Relaxed crystal structures

SrAg5In7 (Imm2), relaxed in r2SCAN+rVV10:
{"group": "Imm2", "cell": {"a": 5.826, "b": 9.907, "c": 9.812}, "sites": [["Sr", "2a", 0, 0, 0], ["Ag", "2b", 0, 0.5, 0.277], ["Ag", "8e", 0.2481, 0.2484, 0.749], ["In", "2a", 0, 0, 0.3505], ["In", "2a", 0, 0, 0.6538], ["In", "2b", 0, 0.5, 0.7276], ["In", "4d", 0, 0.2948, 0.4934], ["In", "4d", 0, 0.3469, 0.008]]}

SrAu3In3 (Pmmn), relaxed in r2SCAN+rVV10:
{"group": "Pmmn", "origin": 2, "cell": {"a": 4.552, "b": 7.758, "c": 9.123}, "sites": [["Sr", "2a", 0.25, 0.25, 0.2288], ["Au", "2b", 0.25, 0.75, 0.4509], ["Au", "4e", 0.25, 0.0217, 0.9108], ["In", "2b", 0.25, 0.75, 0.1315], ["In", "4e", 0.25, 0.0523, 0.6149]]}

SrAuIn (Pnma), relaxed in r2SCAN+rVV10:
{"group": "Pnma", "cell": {"a": 7.672, "b": 4.772, "c": 8.447}, "sites": [["Sr", "4c", 0.0255, 0.25, 0.1825], ["Au", "4c", 0.2828, 0.25, 0.8834], ["In", "4c", 0.1545, 0.25, 0.5659]]}

PtIn2 (Fm-3m), relaxed in r2SCAN+rVV10:
{"group": "Fm-3m", "cell": {"a": 6.375}, "sites": [["Pt", "4a", 0, 0, 0], ["In", "8c", 0.25, 0.25, 0.25]]}

PdIn2 (Fm-3m), relaxed in r2SCAN+rVV10:
{"group": "Fm-3m", "cell": {"a": 6.361}, "sites": [["Pd", "4a", 0, 0, 0], ["In", "8c", 0.25, 0.25, 0.25]]}

SrAu2In2 (Pnma), relaxed in r2SCAN+rVV10:
{"group": "Pnma", "cell": {"a": 8.572, "b": 4.619, "c": 12.294}, "sites": [["Sr", "4c", 0.211, 0.25, 0.1676], ["Au", "4c", 0.4059, 0.25, 0.4837], ["Au", "4c", 0.4878, 0.25, 0.8306], ["In", "4c", 0.095, 0.25, 0.4475], ["In", "4c", 0.1518, 0.25, 0.8602]]}

SrPdIn (Pnma), relaxed in r2SCAN+rVV10:
{"group": "Pnma", "cell": {"a": 7.587, "b": 4.527, "c": 8.539}, "sites": [["Sr", "4c", 0.0331, 0.25, 0.1778], ["Pd", "4c", 0.2777, 0.25, 0.876], ["In", "4c", 0.1431, 0.25, 0.5628]]}

SrAuIn (Pnma), relaxed in PBEsol:
{"group": "Pnma", "cell": {"a": 7.639, "b": 4.744, "c": 8.435}, "sites": [["Sr", "4c", 0.0254, 0.25, 0.1827], ["Au", "4c", 0.2818, 0.25, 0.8831], ["In", "4c", 0.1544, 0.25, 0.5659]]}

SrPdIn (Pnma), relaxed in PBEsol:
{"group": "Pnma", "cell": {"a": 7.561, "b": 4.488, "c": 8.52}, "sites": [["Sr", "4c", 0.0326, 0.25, 0.1786], ["Pd", "4c", 0.2774, 0.25, 0.876], ["In", "4c", 0.1442, 0.25, 0.563]]}

SrPtIn (Pnma), relaxed in r2SCAN+rVV10:
{"group": "Pnma", "cell": {"a": 7.572, "b": 4.505, "c": 8.475}, "sites": [["Sr", "4c", 0.0301, 0.25, 0.1782], ["Pt", "4c", 0.2776, 0.25, 0.8789], ["In", "4c", 0.1462, 0.25, 0.5651]]}

SrIrIn4 (Pmma), relaxed in r2SCAN+rVV10:
{"group": "Pmma", "cell": {"a": 8.645, "b": 4.324, "c": 7.648}, "sites": [["Sr", "2e", 0.25, 0, 0.3936], ["Ir", "2e", 0.25, 0, 0.8094], ["In", "2a", 0, 0, 0], ["In", "2f", 0.25, 0.5, 0.0587], ["In", "4j", 0.0662, 0.5, 0.6908]]}

SrIrIn2 (Cmcm), relaxed in r2SCAN+rVV10:
{"group": "Cmcm", "cell": {"a": 4.37, "b": 10.95, "c": 7.956}, "sites": [["Sr", "4c", 0, 0.0608, 0.25], ["Ir", "4c", 0, 0.782, 0.25], ["In", "8f", 0, 0.3448, 0.0534]]}
